Relaxed structures from a DFT study of these cases:
- MoO2Br2 adsorbed on Cu2O(100) with 5.6 bridging OH per nm² (a model of copper's native oxide)
- the reaction MoO2Br2 → MoO2Br* + Br* (with one of the surface's OH pulled off it and onto the Mo) on Cu2O(100) with 5.6 bridging OH per nm² (a model of copper's native oxide)
- the reaction O-H* + MoO2Br2 → O-MoO2Br* + HBr on Cu2O(100) with 5.6 bridging OH per nm² (a model of copper's native oxide)
- the reaction O-H* + MoO2Br2 → O-MoOBr2(OH)* on Cu2O(100) with 5.6 bridging OH per nm² (a model of copper's native oxide)

They can include metastable forms and reference structures, such as a clean host or a free molecule. Learned potentials proposed many of the starting structures, and made any amorphous part.

A slab (Br2Cu64H16MoO42), relaxed in r2SCAN+rVV10 with the first 56 atoms held:
125
Lattice="11.9648 0 0 0 11.9648 0 0 0 27.5" pbc="T T F"
H 2.984 0.804 6.008
H 8.967 0.816 6.012
H 5.975 3.802 6.002
H 11.955 3.81 6.005
H 2.991 6.791 6.003
H 8.97 6.787 6
H -0.001 9.783 6.015
H 5.982 9.79 6.003
O 5.976 2.989 6.521
O 11.957 2.994 6.521
O 2.989 5.976 6.522
O 8.971 5.975 6.521
O 5.98 8.975 6.521
O 11.962 8.967 6.53
O 2.984 11.954 6.526
O 8.966 11.963 6.525
Cu 1.565 0.014 7.71
Cu 4.402 0.014 7.711
Cu 7.549 0.019 7.712
Cu 10.384 0.017 7.71
Cu 1.411 3.013 7.706
Cu 4.558 3.011 7.706
Cu 7.394 3.013 7.707
Cu 10.54 3.014 7.707
Cu 1.57 6.001 7.706
Cu 4.406 5.999 7.708
Cu 7.552 5.999 7.706
Cu 10.388 6.001 7.708
Cu 1.416 8.988 7.714
Cu 4.563 8.997 7.706
Cu 7.397 8.995 7.708
Cu 10.542 8.988 7.713
O 5.975 0.001 8.656
O 2.984 2.988 8.651
O 8.967 2.99 8.653
O 5.98 5.982 8.652
O 11.962 5.983 8.652
O 2.992 8.972 8.655
O 8.968 8.971 8.656
O 11.957 11.963 8.655
Cu 2.983 1.487 9.714
Cu 5.978 1.505 9.71
Cu 8.969 1.488 9.714
Cu 11.958 1.503 9.708
Cu 2.985 4.491 9.708
Cu 5.98 4.481 9.716
Cu 8.97 4.493 9.71
Cu 11.96 4.482 9.714
Cu 2.989 7.469 9.715
Cu 5.978 7.486 9.708
Cu 8.969 7.469 9.718
Cu 11.961 7.485 9.71
Cu 2.986 10.476 9.71
Cu 5.977 10.464 9.718
Cu 8.969 10.476 9.71
Cu 11.958 10.46 9.715
O 0.022 2.99 10.791
O 5.973 2.99 10.785
O 3.007 5.977 10.797
O 8.914 5.977 10.792
O 6.008 8.97 10.8
O 11.949 8.969 10.777
O 3.004 11.963 10.789
O 8.927 11.963 10.792
Cu 10.478 2.97 11.847
Cu 1.494 5.976 11.845
Cu 10.428 5.952 11.828
Cu 1.493 8.942 11.813
Cu 4.489 8.965 11.83
Cu 1.482 11.959 11.825
Cu 10.435 11.956 11.844
Cu 1.518 2.963 11.87
Cu 4.504 2.982 11.879
Cu 7.46 2.968 11.862
Cu 4.48 6.005 11.897
Cu 7.434 5.987 11.887
Cu 7.487 8.96 11.898
Cu 10.47 8.964 11.851
Cu 4.467 11.888 11.907
Cu 7.445 11.938 11.886
O 8.971 2.947 12.903
O 3.021 2.969 12.947
O 11.934 5.922 12.873
O 2.982 8.93 12.868
O 9.008 8.974 12.947
O 11.946 11.954 12.89
O 5.959 6.035 12.982
O 5.962 11.857 12.979
Cu 11.957 7.49 13.835
Cu 2.751 10.523 13.765
Cu 2.856 1.398 13.878
Cu 9.032 1.4 13.888
Cu 5.997 1.493 13.875
Cu 11.903 1.548 13.862
Cu 6.018 4.428 13.86
Cu 11.879 4.362 13.855
Cu 2.712 4.501 13.899
Cu 9.008 4.51 13.86
Cu 2.726 7.392 13.912
Cu 9.042 7.38 13.863
Cu 11.954 10.386 13.857
Cu 9.107 10.555 13.888
Cu 6.363 7.574 13.958
Cu 6.418 10.375 13.967
O 4.438 7.883 14.911
O 5.927 2.966 14.976
O 2.252 5.918 14.966
O 8.994 5.943 15.022
O 11.877 8.929 14.986
O 2.584 11.917 14.967
O 11.768 2.955 15.055
O 9.062 11.961 15.088
O 6.674 9.001 15.248
H 9.863 0.026 15.626
H 6.64 2.962 15.624
H 9.761 5.931 15.607
H 0.646 8.911 15.623
H 3.301 11.775 15.609
H 0.559 2.961 15.656
H 7.502 9.038 15.746
H 2.733 5.991 15.802
O 4.654 10.561 16.27
Mo 4.755 8.867 16.378
Br 2.515 8.381 17.37
Br 6.09 7.883 18.188

A slab (BrCu64H15MoO42), relaxed in r2SCAN+rVV10 with the first 56 atoms held:
123
Lattice="11.9648 0 0 0 11.9648 0 0 0 27.5" pbc="T T F"
H 2.984 0.804 6.008
H 8.967 0.816 6.012
H 5.975 3.802 6.002
H 11.955 3.81 6.005
H 2.991 6.791 6.003
H 8.97 6.787 6
H -0.001 9.783 6.015
H 5.982 9.79 6.003
O 5.976 2.989 6.521
O 11.957 2.994 6.521
O 2.989 5.976 6.522
O 8.971 5.975 6.521
O 5.98 8.975 6.521
O 11.962 8.967 6.53
O 2.984 11.954 6.526
O 8.966 11.963 6.525
Cu 1.565 0.014 7.71
Cu 4.402 0.014 7.711
Cu 7.549 0.019 7.712
Cu 10.384 0.017 7.71
Cu 1.411 3.013 7.706
Cu 4.558 3.011 7.706
Cu 7.394 3.013 7.707
Cu 10.54 3.014 7.707
Cu 1.57 6.001 7.706
Cu 4.406 5.999 7.708
Cu 7.552 5.999 7.706
Cu 10.388 6.001 7.708
Cu 1.416 8.988 7.714
Cu 4.563 8.997 7.706
Cu 7.397 8.995 7.708
Cu 10.542 8.988 7.713
O 5.975 0.001 8.656
O 2.984 2.988 8.651
O 8.967 2.99 8.653
O 5.98 5.982 8.652
O 11.962 5.983 8.652
O 2.992 8.972 8.655
O 8.968 8.971 8.656
O 11.957 11.963 8.655
Cu 2.983 1.487 9.714
Cu 5.978 1.505 9.71
Cu 8.969 1.488 9.714
Cu 11.958 1.503 9.708
Cu 2.985 4.491 9.708
Cu 5.98 4.481 9.716
Cu 8.97 4.493 9.71
Cu 11.96 4.482 9.714
Cu 2.989 7.469 9.715
Cu 5.978 7.486 9.708
Cu 8.969 7.469 9.718
Cu 11.961 7.485 9.71
Cu 2.986 10.476 9.71
Cu 5.977 10.464 9.718
Cu 8.969 10.476 9.71
Cu 11.958 10.46 9.715
O 6.002 2.992 10.789
O 11.954 2.989 10.785
O 2.964 5.976 10.79
O 8.916 5.979 10.792
O 0.042 8.971 10.796
O 6.013 8.971 10.79
O 2.949 11.96 10.79
O 8.972 11.961 10.79
Cu 7.472 0.04 11.848
Cu 1.45 5.982 11.843
Cu 4.446 0.024 11.851
Cu 1.484 2.973 11.854
Cu 4.509 2.988 11.857
Cu 7.481 3.002 11.881
Cu 10.471 2.996 11.868
Cu 4.438 5.959 11.889
Cu 7.424 5.958 11.87
Cu 10.411 5.996 11.857
Cu 1.546 8.962 11.867
Cu 4.539 8.963 11.88
Cu 7.499 8.974 11.871
Cu 10.516 8.976 11.872
Cu 1.465 11.949 11.878
Cu 10.452 11.95 11.88
O 5.96 0.062 12.892
O 3 2.956 12.896
O 8.982 3.007 12.943
O 11.91 6.004 12.908
O 3.051 8.929 12.938
O 9.005 8.994 12.922
O 5.936 5.975 12.957
O 11.94 11.945 12.956
Cu 2.811 4.507 13.849
Cu 6.098 7.617 13.787
Cu 6.036 10.423 13.787
Cu 2.938 1.41 13.877
Cu 8.915 1.437 13.888
Cu 5.951 1.602 13.892
Cu 11.913 1.567 13.88
Cu 5.954 4.403 13.912
Cu 11.898 4.424 13.852
Cu 8.905 4.579 13.887
Cu 2.826 7.344 13.863
Cu 8.901 7.43 13.871
Cu 0.059 7.558 13.884
Cu 0.084 10.379 13.907
Cu 2.95 10.502 13.894
Cu 8.912 10.562 13.872
O 8.77 0.01 15.048
O 11.813 3.004 15.035
O 2.535 5.91 15.002
O 8.767 6.013 15.044
O 6.094 9.031 14.99
O 2.786 11.952 15.031
O 5.868 2.991 15.101
O 0.121 8.96 15.083
H 0.616 3.018 15.619
H 0.961 8.95 15.565
H 6.643 2.988 15.676
H 3.194 5.898 15.711
H 9.502 6.027 15.669
H 3.461 11.949 15.719
H 9.493 11.962 15.686
O 3.4 8.928 16.06
Mo 5.036 8.572 16.434
Br 5.277 6.217 17.041
O 5.516 9.53 17.738

A slab (BrCu64H15MoO42), relaxed in r2SCAN+rVV10 with the first 56 atoms held:
123
Lattice="11.9648 0 0 0 11.9648 0 0 0 27.5" pbc="T T F"
H 2.984 0.804 6.008
H 8.967 0.816 6.012
H 5.975 3.802 6.002
H 11.955 3.81 6.005
H 2.991 6.791 6.003
H 8.97 6.787 6
H -0.001 9.783 6.015
H 5.982 9.79 6.003
O 5.976 2.989 6.521
O 11.957 2.994 6.521
O 2.989 5.976 6.522
O 8.971 5.975 6.521
O 5.98 8.975 6.521
O 11.962 8.967 6.53
O 2.984 11.954 6.526
O 8.966 11.963 6.525
Cu 1.565 0.014 7.71
Cu 4.402 0.014 7.711
Cu 7.549 0.019 7.712
Cu 10.384 0.017 7.71
Cu 1.411 3.013 7.706
Cu 4.558 3.011 7.706
Cu 7.394 3.013 7.707
Cu 10.54 3.014 7.707
Cu 1.57 6.001 7.706
Cu 4.406 5.999 7.708
Cu 7.552 5.999 7.706
Cu 10.388 6.001 7.708
Cu 1.416 8.988 7.714
Cu 4.563 8.997 7.706
Cu 7.397 8.995 7.708
Cu 10.542 8.988 7.713
O 5.975 0.001 8.656
O 2.984 2.988 8.651
O 8.967 2.99 8.653
O 5.98 5.982 8.652
O 11.962 5.983 8.652
O 2.992 8.972 8.655
O 8.968 8.971 8.656
O 11.957 11.963 8.655
Cu 2.983 1.487 9.714
Cu 5.978 1.505 9.71
Cu 8.969 1.488 9.714
Cu 11.958 1.503 9.708
Cu 2.985 4.491 9.708
Cu 5.98 4.481 9.716
Cu 8.97 4.493 9.71
Cu 11.96 4.482 9.714
Cu 2.989 7.469 9.715
Cu 5.978 7.486 9.708
Cu 8.969 7.469 9.718
Cu 11.961 7.485 9.71
Cu 2.986 10.476 9.71
Cu 5.977 10.464 9.718
Cu 8.969 10.476 9.71
Cu 11.958 10.46 9.715
O 0.03 2.99 10.792
O 5.964 2.99 10.794
O 2.959 5.978 10.788
O 8.964 5.979 10.79
O 6.001 8.971 10.786
O 11.96 8.97 10.793
O 2.957 11.961 10.79
O 8.964 11.961 10.788
Cu 7.463 0.04 11.846
Cu 7.463 5.931 11.847
Cu 4.447 0.033 11.861
Cu 1.504 2.985 11.9
Cu 4.483 2.986 11.889
Cu 7.465 2.987 11.861
Cu 10.496 2.986 11.859
Cu 4.448 5.938 11.861
Cu 1.467 5.973 11.863
Cu 10.449 5.973 11.872
Cu 1.495 8.969 11.86
Cu 4.51 8.969 11.854
Cu 7.482 8.968 11.873
Cu 10.472 8.967 11.874
Cu 1.464 11.962 11.865
Cu 10.446 11.962 11.871
O 5.96 0.059 12.902
O 8.984 2.985 12.904
O 5.96 5.913 12.903
O 11.941 5.973 12.938
O 3.012 8.969 12.908
O 8.975 8.967 12.942
O 11.938 11.963 12.939
O 3.002 2.984 12.978
Cu 6.027 7.546 13.741
Cu 6.028 10.39 13.741
Cu 2.925 1.414 13.929
Cu 8.913 1.427 13.871
Cu 5.937 1.594 13.908
Cu 11.92 1.57 13.889
Cu 5.937 4.376 13.907
Cu 11.922 4.401 13.889
Cu 8.912 4.543 13.871
Cu 2.926 4.554 13.927
Cu 2.864 7.408 13.861
Cu 8.892 7.394 13.883
Cu 11.935 7.545 13.885
Cu 11.934 10.39 13.885
Cu 2.862 10.529 13.862
Cu 8.893 10.541 13.881
O 5.938 8.969 14.919
O 8.76 0.006 15.04
O 2.705 6.003 15.036
O 8.759 5.964 15.041
O 2.702 11.932 15.039
O 5.84 2.985 15.114
O 11.835 2.986 15.073
O 11.847 8.967 15.058
H 0.647 2.985 15.646
H 0.649 8.967 15.645
H 6.607 2.985 15.7
H 9.485 5.976 15.675
H 3.349 6.12 15.75
H 9.487 11.958 15.674
H 3.349 11.815 15.752
Mo 5.293 8.969 16.635
O 4.333 7.584 16.879
O 4.341 10.36 16.881
Br 7.181 8.963 18.138

A slab (Br2Cu64H16MoO42), relaxed in r2SCAN+rVV10 with the first 56 atoms held:
125
Lattice="11.9648 0 0 0 11.9648 0 0 0 27.5" pbc="T T F"
H 2.984 0.804 6.008
H 8.967 0.816 6.012
H 5.975 3.802 6.002
H 11.955 3.81 6.005
H 2.991 6.791 6.003
H 8.97 6.787 6
H -0.001 9.783 6.015
H 5.982 9.79 6.003
O 5.976 2.989 6.521
O 11.957 2.994 6.521
O 2.989 5.976 6.522
O 8.971 5.975 6.521
O 5.98 8.975 6.521
O 11.962 8.967 6.53
O 2.984 11.954 6.526
O 8.966 11.963 6.525
Cu 1.565 0.014 7.71
Cu 4.402 0.014 7.711
Cu 7.549 0.019 7.712
Cu 10.384 0.017 7.71
Cu 1.411 3.013 7.706
Cu 4.558 3.011 7.706
Cu 7.394 3.013 7.707
Cu 10.54 3.014 7.707
Cu 1.57 6.001 7.706
Cu 4.406 5.999 7.708
Cu 7.552 5.999 7.706
Cu 10.388 6.001 7.708
Cu 1.416 8.988 7.714
Cu 4.563 8.997 7.706
Cu 7.397 8.995 7.708
Cu 10.542 8.988 7.713
O 5.975 0.001 8.656
O 2.984 2.988 8.651
O 8.967 2.99 8.653
O 5.98 5.982 8.652
O 11.962 5.983 8.652
O 2.992 8.972 8.655
O 8.968 8.971 8.656
O 11.957 11.963 8.655
Cu 2.983 1.487 9.714
Cu 5.978 1.505 9.71
Cu 8.969 1.488 9.714
Cu 11.958 1.503 9.708
Cu 2.985 4.491 9.708
Cu 5.98 4.481 9.716
Cu 8.97 4.493 9.71
Cu 11.96 4.482 9.714
Cu 2.989 7.469 9.715
Cu 5.978 7.486 9.708
Cu 8.969 7.469 9.718
Cu 11.961 7.485 9.71
Cu 2.986 10.476 9.71
Cu 5.977 10.464 9.717
Cu 8.969 10.476 9.71
Cu 11.958 10.46 9.715
O 5.98 2.991 10.793
O 11.944 2.991 10.784
O 3.024 5.976 10.788
O 8.988 5.978 10.791
O 5.899 8.971 10.787
O 11.915 8.969 10.794
O 3.038 11.962 10.785
O 8.989 11.962 10.789
Cu 10.504 0.029 11.833
Cu 10.497 5.988 11.844
Cu 4.529 0.008 11.863
Cu 7.51 0.006 11.876
Cu 1.464 2.997 11.863
Cu 4.485 2.998 11.863
Cu 7.466 2.993 11.876
Cu 10.459 2.989 11.868
Cu 1.537 6 11.862
Cu 4.508 5.982 11.877
Cu 7.504 5.983 11.87
Cu 1.416 8.961 11.901
Cu 4.402 8.963 11.862
Cu 7.388 8.986 11.854
Cu 10.407 8.956 11.864
Cu 1.547 11.963 11.853
O 0.045 0.017 12.89
O 6.019 0.032 12.941
O 2.972 3.01 12.907
O 8.966 2.998 12.94
O 0.036 6.012 12.902
O 6.014 5.98 12.938
O 8.879 8.999 12.907
O 2.916 8.946 12.953
Cu 11.617 7.575 13.85
Cu 11.631 10.439 13.838
Cu 9.005 1.446 13.917
Cu 3.133 1.458 13.865
Cu 6.002 1.59 13.911
Cu 11.914 1.578 13.864
Cu 6.025 4.425 13.908
Cu 11.925 4.445 13.852
Cu 3.072 4.545 13.896
Cu 9.002 4.561 13.898
Cu 3.149 7.375 13.889
Cu 8.967 7.438 13.874
Cu 5.968 7.541 13.9
Cu 5.991 10.43 13.893
Cu 3.163 10.527 13.861
Cu 8.931 10.551 13.896
O 3.383 0.02 14.967
O 11.76 3.022 15.007
O 8.962 6.005 15.037
O 6.023 8.986 15.031
O 11.207 9.042 14.953
O 8.963 0.013 15.063
O 5.95 3.013 15.084
O 3.109 5.947 15.092
H 9.728 6.026 15.626
H 5.261 9.013 15.628
H 9.755 11.939 15.623
H 0.47 3.007 15.695
H 6.705 3.001 15.683
H 3.891 5.927 15.657
H 2.709 11.931 15.665
O 0.65 7.122 15.756
H 1.514 6.683 15.856
Mo 0.385 8.934 16.508
Br 0.343 11.556 16.496
Br 2.882 9.013 16.875
O 11.514 8.675 17.921

A slab (Br2Cu64H16MoO42), relaxed in r2SCAN+rVV10 with the first 56 atoms held:
125
Lattice="11.9648 0 0 0 11.9648 0 0 0 27.5" pbc="T T F"
H 2.984 0.804 6.008
H 8.967 0.816 6.012
H 5.975 3.802 6.002
H 11.955 3.81 6.005
H 2.991 6.791 6.003
H 8.97 6.787 6
H 5.982 9.79 6.003
H 11.963 9.783 6.015
O 5.976 2.989 6.521
O 11.957 2.994 6.521
O 2.989 5.976 6.522
O 8.971 5.975 6.521
O 5.98 8.975 6.521
O 11.962 8.967 6.53
O 2.984 11.954 6.526
O 8.966 11.963 6.525
Cu 1.565 0.014 7.71
Cu 4.402 0.014 7.711
Cu 7.549 0.019 7.711
Cu 10.384 0.017 7.71
Cu 1.411 3.013 7.706
Cu 4.558 3.011 7.706
Cu 7.394 3.013 7.707
Cu 10.54 3.014 7.707
Cu 1.57 6.001 7.706
Cu 4.406 5.999 7.708
Cu 7.552 5.999 7.706
Cu 10.388 6.001 7.708
Cu 1.416 8.988 7.714
Cu 4.563 8.997 7.706
Cu 7.397 8.995 7.708
Cu 10.542 8.988 7.713
O 5.975 0.001 8.656
O 2.984 2.989 8.651
O 8.967 2.991 8.653
O 5.98 5.982 8.652
O 11.962 5.983 8.652
O 2.992 8.972 8.655
O 8.968 8.971 8.656
O 11.957 11.963 8.655
Cu 2.983 1.487 9.713
Cu 5.978 1.505 9.71
Cu 8.969 1.488 9.714
Cu 11.959 1.503 9.708
Cu 2.985 4.491 9.708
Cu 5.98 4.481 9.716
Cu 8.97 4.493 9.71
Cu 11.96 4.482 9.714
Cu 2.989 7.469 9.715
Cu 5.978 7.486 9.708
Cu 8.969 7.469 9.718
Cu 11.961 7.485 9.71
Cu 2.986 10.476 9.71
Cu 5.977 10.463 9.717
Cu 8.969 10.476 9.71
Cu 11.958 10.46 9.715
O 0.011 2.991 10.782
O 5.938 2.989 10.789
O 2.895 5.978 10.788
O 8.937 5.977 10.794
O 0 8.973 10.792
O 6.073 8.97 10.789
O 2.998 11.963 10.791
O 9.007 11.957 10.79
Cu 7.443 2.953 11.842
Cu 10.476 2.991 11.84
Cu 7.413 5.951 11.832
Cu 1.512 9.001 11.839
Cu 4.553 8.968 11.819
Cu 1.517 0.019 11.881
Cu 1.469 3.012 11.898
Cu 4.45 3.005 11.874
Cu 1.412 5.988 11.884
Cu 4.384 5.972 11.86
Cu 10.413 5.987 11.89
Cu 7.559 8.916 11.888
Cu 4.505 11.948 11.855
Cu 7.517 11.935 11.865
Cu 10.5 11.96 11.867
Cu 10.548 8.912 11.962
O 0.024 0.005 12.946
O 8.964 2.924 12.873
O 5.9 5.943 12.885
O 3.042 8.976 12.859
O 6.014 11.933 12.915
O 2.964 3.042 12.961
O 11.892 6.078 12.965
O 9.037 8.808 12.993
Cu 0.221 7.781 13.738
Cu 0.029 10.241 13.699
Cu 8.982 1.368 13.845
Cu 2.966 7.396 13.82
Cu 3.098 10.553 13.817
Cu 3.03 1.453 13.876
Cu 5.933 1.543 13.863
Cu 11.853 1.583 13.864
Cu 5.88 4.379 13.858
Cu 8.718 4.439 13.87
Cu 11.781 4.482 13.887
Cu 2.887 4.615 13.905
Cu 8.706 7.244 13.929
Cu 5.927 7.507 13.85
Cu 5.992 10.361 13.865
Cu 9.046 10.426 13.873
O 3.027 0.001 15.007
O 5.789 2.958 15.043
O 11.595 3.009 14.995
O 8.281 5.803 15.013
O 5.9 8.93 15.027
O 8.927 11.893 14.992
O 2.733 6.04 15.108
H 3.806 0.011 15.576
H 6.549 2.985 15.638
H 6.674 8.891 15.605
Br 0.75 9.114 15.625
H 9.659 11.907 15.621
H 0.262 3.05 15.722
H 3.462 6.045 15.74
H 1.181 6.119 15.756
H 8.739 5.745 15.868
O 0.205 5.998 15.924
Br 9.385 8.793 16.62
Mo 11.037 6.972 17.057
O 9.881 5.784 17.429
O 11.845 7.353 18.477
